Relaxed structures: Rb2ZrCl6

Biaxial strain was applied to Rb2ZrCl6 in the (11-20) plane. Positive strain is tensile. Indices refer to the conventional cell of the ordered crystal (R-3). On the cubic axes of the simpler crystal in which Rb and Zr aren't told apart, (11-20) is of the type {110}. The atoms and the rest of the lattice relaxed, so that the only stress is the imposed one.

Rb2ZrCl6 (R-3), relaxed in r2SCAN+D3(BJ) (our DFT code):
{"group": "R-3", "cell": {"a": 7.133, "c": 17.468}, "sites": [["Cl", "18f", 0.0072, 0.4994, 0.7482], ["Rb", "6c", 0, 0, 0.25], ["Zr", "3a", 0, 0, 0]]}

Rb2ZrCl6 (R-3), relaxed in rVV10 (our DFT code):
{"group": "R-3", "cell": {"a": 7.123, "c": 17.438}, "sites": [["Cl", "18f", 0.0039, 0.4961, 0.7491], ["Rb", "6c", 0, 0, 0.2501], ["Zr", "3a", 0, 0, 0]]}

Rb2ZrCl6 (R-3), relaxed in r2SCAN+D3(BJ)-ATM (our DFT code):
{"group": "R-3", "cell": {"a": 7.15, "c": 17.512}, "sites": [["Cl", "18f", 0.0078, 0.5012, 0.7481], ["Rb", "6c", 0, 0, 0.25], ["Zr", "3a", 0, 0, 0]]}

Rb2ZrCl6 (R-3), relaxed in HSE06+D3(BJ) (our DFT code):
{"group": "R-3", "cell": {"a": 7.085, "c": 17.352}, "sites": [["Cl", "18f", 0.0067, 0.5004, 0.7483], ["Rb", "6c", 0, 0, 0.25], ["Zr", "3a", 0, 0, 0]]}

Rb2ZrCl6 (R-3), relaxed in vdW-DF-cx (SIESTA):
{"group": "R-3", "cell": {"a": 7.054, "c": 17.282}, "sites": [["Cl", "18f", 0.004, 0.5009, 0.749], ["Rb", "6c", 0, 0, 0.2499], ["Zr", "3a", 0, 0, 0]]}

Rb2ZrCl6 (R-3), +1.2% biaxial strain in the (11-20) plane, relaxed in r2SCAN+D3(BJ) (our DFT code):
{"group": "P-1", "cell": {"a": 7.081, "b": 7.183, "c": 7.185, "alpha": 90.58, "beta": 119.5, "gamma": 119.49}, "sites": [["Cl", "2i", 0, 0.2423, 0.7579], ["Cl", "2i", 0.0021, 0.2452, 0.2453], ["Cl", "2i", 0.4881, 0.2398, 0.2398], ["Rb", "2i", 0.4998, 0.252, 0.7479], ["Zr", "1a", 0, 0, 0]]}

Rb2ZrCl6 (R-3), +1.2% biaxial strain in the (11-20) plane, relaxed in r2SCAN+D3(BJ)-ATM (our DFT code):
{"group": "P-1", "cell": {"a": 7.097, "b": 7.202, "c": 7.202, "alpha": 90.56, "beta": 119.51, "gamma": 119.51}, "sites": [["Cl", "2i", 0.0003, 0.7584, 0.2418], ["Cl", "2i", 0.0014, 0.2443, 0.2444], ["Cl", "2i", 0.4873, 0.2398, 0.2395], ["Rb", "2i", 0.5, 0.252, 0.748], ["Zr", "1a", 0, 0, 0]]}

Rb2ZrCl6 (R-3), +1.2% biaxial strain in the (11-20) plane, relaxed in HSE06+D3(BJ) (our DFT code):
{"group": "P-1", "cell": {"a": 7.032, "b": 7.134, "c": 7.135, "alpha": 90.56, "beta": 119.51, "gamma": 119.51}, "sites": [["Cl", "2i", 0.0001, 0.7573, 0.2425], ["Cl", "2i", 0.0016, 0.2452, 0.2455], ["Cl", "2i", 0.489, 0.2406, 0.2404], ["Rb", "2i", 0.4999, 0.2522, 0.7478], ["Zr", "1a", 0, 0, 0]]}

Rb2ZrCl6 (R-3), +2.4% biaxial strain in the (11-20) plane, relaxed in r2SCAN+D3(BJ) (our DFT code):
{"group": "P-1", "cell": {"a": 7.04, "b": 7.238, "c": 7.238, "alpha": 91.08, "beta": 119.07, "gamma": 119.06}, "sites": [["Cl", "2i", 0.0021, 0.2461, 0.243], ["Cl", "2i", 0.0028, 0.2396, 0.76], ["Cl", "2i", 0.4868, 0.2347, 0.2376], ["Rb", "2i", 0.4993, 0.7461, 0.2538], ["Zr", "1a", 0, 0, 0]]}

Rb2ZrCl6 (R-3), +2.4% biaxial strain in the (11-20) plane, relaxed in rVV10 (our DFT code):
{"group": "P-1", "cell": {"a": 7.016, "b": 7.221, "c": 7.223, "alpha": 91.14, "beta": 119.0, "gamma": 119.02}, "sites": [["Cl", "2i", 0.0023, 0.2456, 0.2493], ["Cl", "2i", 0.0033, 0.7574, 0.2422], ["Cl", "2i", 0.4922, 0.2405, 0.2369], ["Rb", "2i", 0.4991, 0.2546, 0.7453], ["Zr", "1a", 0, 0, 0]]}

Rb2ZrCl6 (R-3), +2.4% biaxial strain in the (11-20) plane, relaxed in r2SCAN+D3(BJ)-ATM (our DFT code):
{"group": "P-1", "cell": {"a": 7.055, "b": 7.254, "c": 7.255, "alpha": 91.08, "beta": 119.06, "gamma": 119.05}, "sites": [["Cl", "2i", 0.0018, 0.2391, 0.7605], ["Cl", "2i", 0.0026, 0.2454, 0.2432], ["Cl", "2i", 0.4859, 0.2343, 0.2362], ["Rb", "2i", 0.4995, 0.7462, 0.2538], ["Zr", "1a", 0, 0, 0]]}

Rb2ZrCl6 (R-3), +2.4% biaxial strain in the (11-20) plane, relaxed in HSE06+D3(BJ) (our DFT code):
{"group": "P-1", "cell": {"a": 6.989, "b": 7.186, "c": 7.187, "alpha": 91.09, "beta": 119.04, "gamma": 119.05}, "sites": [["Cl", "2i", 0.0017, 0.7596, 0.24], ["Cl", "2i", 0.0029, 0.2444, 0.2464], ["Cl", "2i", 0.4877, 0.237, 0.2352], ["Rb", "2i", 0.4996, 0.2542, 0.7457], ["Zr", "1a", 0, 0, 0]]}

Rb2ZrCl6 (R-3), +3.6% biaxial strain in the (11-20) plane, relaxed in r2SCAN+D3(BJ) (our DFT code):
{"group": "P-1", "cell": {"a": 6.995, "b": 7.278, "c": 7.279, "alpha": 91.79, "beta": 118.44, "gamma": 118.41}, "sites": [["Cl", "2i", 0.0016, 0.7633, 0.2381], ["Cl", "2i", 0.0361, 0.2603, 0.2603], ["Cl", "2i", 0.4833, 0.2144, 0.213], ["Rb", "2i", 0.4996, 0.256, 0.7438], ["Zr", "1a", 0, 0, 0]]}

Rb2ZrCl6 (R-3), +3.6% biaxial strain in the (11-20) plane, relaxed in r2SCAN+D3(BJ)-ATM (our DFT code):
{"group": "P-1", "cell": {"a": 7.009, "b": 7.294, "c": 7.296, "alpha": 91.8, "beta": 118.43, "gamma": 118.41}, "sites": [["Cl", "2i", 0.0004, 0.7638, 0.2377], ["Cl", "2i", 0.0382, 0.2612, 0.2601], ["Cl", "2i", 0.4822, 0.212, 0.2119], ["Rb", "2i", 0.4999, 0.2559, 0.744], ["Zr", "1a", 0, 0, 0]]}

Rb2ZrCl6 (R-3), +3.6% biaxial strain in the (11-20) plane, relaxed in HSE06+D3(BJ) (our DFT code):
{"group": "P-1", "cell": {"a": 6.943, "b": 7.224, "c": 7.225, "alpha": 91.84, "beta": 118.4, "gamma": 118.36}, "sites": [["Cl", "2i", 0.0015, 0.7629, 0.2386], ["Cl", "2i", 0.0362, 0.261, 0.2608], ["Cl", "2i", 0.4839, 0.2147, 0.2133], ["Rb", "2i", 0.4998, 0.2566, 0.7434], ["Zr", "1a", 0, 0, 0]]}

Rb2ZrCl6 (R-3), +3.6% biaxial strain in the (11-20) plane, other dimensions held, relaxed in r2SCAN+D3(BJ) (our DFT code):
{"group": "P-1", "cell": {"a": 7.135, "b": 7.328, "c": 7.328, "alpha": 60.57, "beta": 60.87, "gamma": 60.87}, "sites": [["Cl", "2i", 0.2321, 0.7625, 0.7628], ["Cl", "2i", 0.2421, 0.2394, 0.7552], ["Cl", "2i", 0.2512, 0.7641, 0.2306], ["Rb", "2i", 0.2479, 0.2533, 0.2533], ["Zr", "1a", 0, 0, 0]]}

Rb2ZrCl6 (R-3), +3.6% biaxial strain in the (11-20) plane, other dimensions held, relaxed in rVV10 (our DFT code):
{"group": "P-1", "cell": {"a": 7.124, "b": 7.315, "c": 7.317, "alpha": 60.56, "beta": 60.87, "gamma": 60.86}, "sites": [["Cl", "2i", 0.2337, 0.7599, 0.7603], ["Cl", "2i", 0.2446, 0.242, 0.7517], ["Cl", "2i", 0.2546, 0.7613, 0.2324], ["Rb", "2i", 0.2473, 0.254, 0.2541], ["Zr", "1a", 0, 0, 0]]}

Rb2ZrCl6 (R-3), +3.6% biaxial strain in the (11-20) plane, other dimensions held, relaxed in r2SCAN+D3(BJ)-ATM (our DFT code):
{"group": "P-1", "cell": {"a": 7.151, "b": 7.345, "c": 7.345, "alpha": 60.57, "beta": 60.87, "gamma": 60.87}, "sites": [["Cl", "2i", 0.2322, 0.7634, 0.763], ["Cl", "2i", 0.2403, 0.7551, 0.2401], ["Cl", "2i", 0.2514, 0.2294, 0.766], ["Rb", "2i", 0.2478, 0.2532, 0.2532], ["Zr", "1a", 0, 0, 0]]}

Rb2ZrCl6 (R-3), +3.6% biaxial strain in the (11-20) plane, other dimensions held, relaxed in HSE06+D3(BJ) (our DFT code):
{"group": "P-1", "cell": {"a": 7.085, "b": 7.276, "c": 7.277, "alpha": 60.57, "beta": 60.87, "gamma": 60.86}, "sites": [["Cl", "2i", 0.2332, 0.762, 0.7624], ["Cl", "2i", 0.2409, 0.2414, 0.7539], ["Cl", "2i", 0.2525, 0.7652, 0.2302], ["Rb", "2i", 0.2471, 0.2538, 0.2539], ["Zr", "1a", 0, 0, 0]]}
